Relaxed crystal structures

BiCuTe2 (Pnma), relaxed in r2SCAN+D4:
{"group": "Pnma", "cell": {"a": 6.965, "b": 4.358, "c": 15.741}, "sites": [["Bi", "4c", 0.2264, 0.25, 0.0529], ["Cu", "4c", 0.2586, 0.25, 0.8272], ["Te", "4c", 0.1293, 0.25, 0.3984], ["Te", "4c", 0.3925, 0.25, 0.6747]]}

TmBiTe3 (R3m), relaxed in r2SCAN+D4:
{"group": "R3m", "cell": {"a": 4.342, "c": 31.459}, "sites": [["Tm", "3a", 0, 0, 0], ["Bi", "3a", 0, 0, 0.2035], ["Te", "3a", 0, 0, 0.3833], ["Te", "3a", 0, 0, 0.6067], ["Te", "3a", 0, 0, 0.8164]]}

TmBiTe3 (P21/m), relaxed in r2SCAN+D4:
{"group": "P2_1/m", "cell": {"a": 7.622, "b": 4.324, "c": 10.929, "beta": 103.71}, "sites": [["Tm", "2e", 0.1343, 0.75, 0.1755], ["Bi", "2e", 0.6553, 0.25, 0.2057], ["Te", "2e", 0.7603, 0.75, -0.0044], ["Te", "2e", 0.5191, 0.75, 0.3483], ["Te", "2e", 0.039, 0.25, 0.3404]]}
